Relaxed structures from a DFT study of gaseous ReMe4; name: tetramethylrhenium

They can include metastable forms and fragments. An ion may have rearranged or come apart. Learned potentials proposed many of the starting structures.

The neutral form of ReMe4 (4 C, 12 H and 1 Re atoms, doublet), relaxed in ωB97X-D3(BJ):
17
pbc="F F F"
Re 0.001 0 0
C -1.689 0.374 -1.1
H -2.508 -0.228 -0.658
H -1.587 0.075 -2.161
H -1.996 1.437 -1.067
C 1.534 1.111 -0.79
H 1.758 0.844 -1.841
H 2.439 0.898 -0.188
H 1.344 2.201 -0.741
C 0.468 -1.996 -0.071
H -0.349 -2.642 0.303
H 0.643 -2.254 -1.134
H 1.39 -2.241 0.491
C -0.312 0.511 1.961
H 0.586 0.368 2.593
H -0.571 1.588 1.982
H -1.151 -0.047 2.421

The cation of ReMe4 (4 C, 12 H and 1 Re atoms, charge +1, triplet), relaxed in ωB97X-D3(BJ):
17
pbc="F F F"
Re 0.001 0 0.001
C -1.671 0.314 -1.086
H -2.502 -0.285 -0.671
H -1.494 0.015 -2.135
H -1.939 1.386 -1.051
C 1.512 1.1 -0.759
H 1.696 0.802 -1.807
H 2.43 0.934 -0.165
H 1.245 2.172 -0.725
C 0.489 -1.957 -0.071
H -0.338 -2.562 0.344
H 0.671 -2.257 -1.119
H 1.404 -2.132 0.524
C -0.33 0.543 1.916
H 0.583 0.372 2.515
H -0.599 1.614 1.957
H -1.158 -0.059 2.333

The anion of ReMe4 (4 C, 12 H and 1 Re atoms, charge -1, singlet), relaxed in ωB97X-D3(BJ):
17
pbc="F F F"
Re 0 0.001 -0.001
C -1.529 0.209 -1.402
H -2.435 -0.42 -1.261
H -1.021 -0.164 -2.329
H -1.877 1.241 -1.622
C 1.322 1.46 -0.685
H 1.549 1.468 -1.773
H 2.288 1.564 -0.146
H 0.735 2.392 -0.473
C 0.163 -2.076 0.045
H -0.824 -2.359 0.497
H 0.226 -2.599 -0.934
H 0.949 -2.509 0.7
C 0.045 0.409 2.043
H 1.094 0.103 2.296
H -0.059 1.472 2.35
H -0.626 -0.19 2.695
